Relaxed structures: Cmc21 Ca3Ti2O7(100) on F-43m ZnSe(100)

1 cell of Ca3Ti2O7(100) on 2 of ZnSe(100), with [001] along [001]; the film is strained by +4.5% and +3.8% in the plane and −3.1% along its normal. The learned potential PET-MAD placed the film on the substrate, for up to three pairs of terminations. DFT then relaxed up to 6 Å on each side of the interface, with the rest of the substrate held and the rest of the film rigid, and the same atoms of each slab alone.

The strained slab of Cmc21 Ca3Ti2O7(100) alone (12 Ca, 28 O and 8 Ti atoms), relaxed in r2SCAN+rVV10:
48
Lattice="3.9914 3.9914 0 -3.9914 3.9914 0 0 0 30.24" pbc="T T F"
O -1.084 3.602 6.749
O 2.27 4.235 6.749
Ca 0.867 2.432 6.994
Ca 1.102 6.189 6.993
O -3.272 4.411 8.235
O -0.908 6.04 8.24
Ti -1.147 4.188 8.521
Ti 2.86 4.174 8.52
O -1.558 1.995 8.878
O 0.665 3.763 8.88
O 3.08 3.761 10.426
O -1.569 4.402 10.425
Ca 0.657 5.962 10.449
Ca 0.643 1.985 10.45
O -1.512 2.011 11.986
O 0.677 3.814 11.983
Ti -1.144 4.161 12.311
Ti 2.844 4.177 12.313
O -3.291 4.355 12.579
O -0.98 6.025 12.575
Ca 0.891 2.336 13.927
Ca 0.998 6.199 13.924
O -1.087 3.649 14.146
O 2.319 4.243 14.148
O 0.908 1.655 16.093
O 0.324 6.238 16.091
Ca 2.995 4.203 16.314
Ca -1.105 4.33 16.312
O -1.295 2.358 17.658
O 1.017 4.029 17.665
Ti 0.851 2.165 17.929
Ti 0.848 6.171 17.926
O -3.507 4.006 18.254
O -1.318 5.81 18.256
O 0.411 2.38 19.809
Ca -1.325 3.997 19.789
Ca 2.675 3.994 19.791
O 1.064 5.745 19.809
O -3.543 3.991 21.37
O -1.331 5.769 21.364
Ti 0.852 2.188 21.716
Ti 0.864 6.171 21.718
O -1.283 2.39 22.001
O 1.06 4.038 21.993
Ca 3.093 4.194 23.242
Ca -1.123 4.422 23.242
O 0.905 1.609 23.49
O 0.276 6.224 23.489

The interface (12 Ca, 28 O, 14 Se, 8 Ti and 14 Zn atoms), relaxed in r2SCAN+rVV10:
76
Lattice="3.9914 3.9914 0 -3.9914 3.9914 0 0 0 53.76" pbc="T T F"
Se -0.01 1.993 7.373
Zn -0.003 0.492 9.098
Zn 0 3.499 9.095
Se -1.997 3.993 10.416
Se 1.991 3.994 10.419
Zn -1.974 5.989 11.846
Zn 1.976 5.99 11.848
Se 0 1.996 13.252
Se 0 5.987 13.252
Zn 0 0 14.664
Zn 0 3.991 14.664
Se -1.996 3.991 16.075
Se 1.996 3.991 16.075
Zn -1.996 1.996 17.486
Zn 1.996 1.996 17.486
Se 0 1.996 18.897
Se 0 5.987 18.897
Zn 0 0 20.308
Zn 0 3.991 20.308
Se -1.996 3.991 21.731
Se 1.996 3.99 21.713
Zn 2.007 2.015 23.134
Zn 1.991 5.966 23.132
Se 0.002 2 24.55
Se 0.003 5.978 24.571
Zn -3.554 4.001 25.885
Zn -0.453 3.973 25.92
Se -2.027 3.988 27.593
O 0.367 3.353 29.611
O 3.664 3.987 29.608
Ca -1.482 1.944 29.854
Ca -1.695 6.155 29.851
O -1.858 4.139 31.092
O 0.496 5.788 31.105
Ti -3.707 3.918 31.385
Ti 0.279 3.931 31.384
O -0.122 1.745 31.739
O 2.088 3.527 31.758
O -3.482 3.51 33.287
O -0.154 4.149 33.288
Ca -1.934 5.724 33.31
Ca 2.079 5.704 33.306
O -0.095 1.759 34.847
O 2.094 3.563 34.844
Ti -3.722 3.925 35.174
Ti 0.273 3.909 35.172
O -1.873 4.103 35.441
O 0.438 5.774 35.436
Ca -1.576 1.956 36.785
Ca -1.683 6.075 36.788
O 0.331 3.397 37.007
O 3.736 3.991 37.009
O -1.665 5.394 38.954
O 1.741 5.987 38.953
Ca -3.57 3.951 39.175
Ca 0.312 4.078 39.173
O 0.123 2.106 40.519
O 2.434 3.778 40.526
Ti -1.726 1.927 40.787
Ti -1.723 5.905 40.79
O -2.089 3.754 41.115
O 0.1 5.559 41.117
Ca 0.093 3.745 42.65
O 1.828 2.128 42.67
O 2.482 5.493 42.67
Ca 0.101 7.734 42.652
O -2.126 3.739 44.231
O 0.086 5.517 44.225
Ti -1.71 1.928 44.579
Ti -1.722 5.928 44.577
O 0.134 2.139 44.862
O 2.478 3.786 44.854
Ca -3.472 3.942 46.103
Ca 0.295 4.17 46.103
O -1.669 5.349 46.351
O 1.694 5.972 46.35
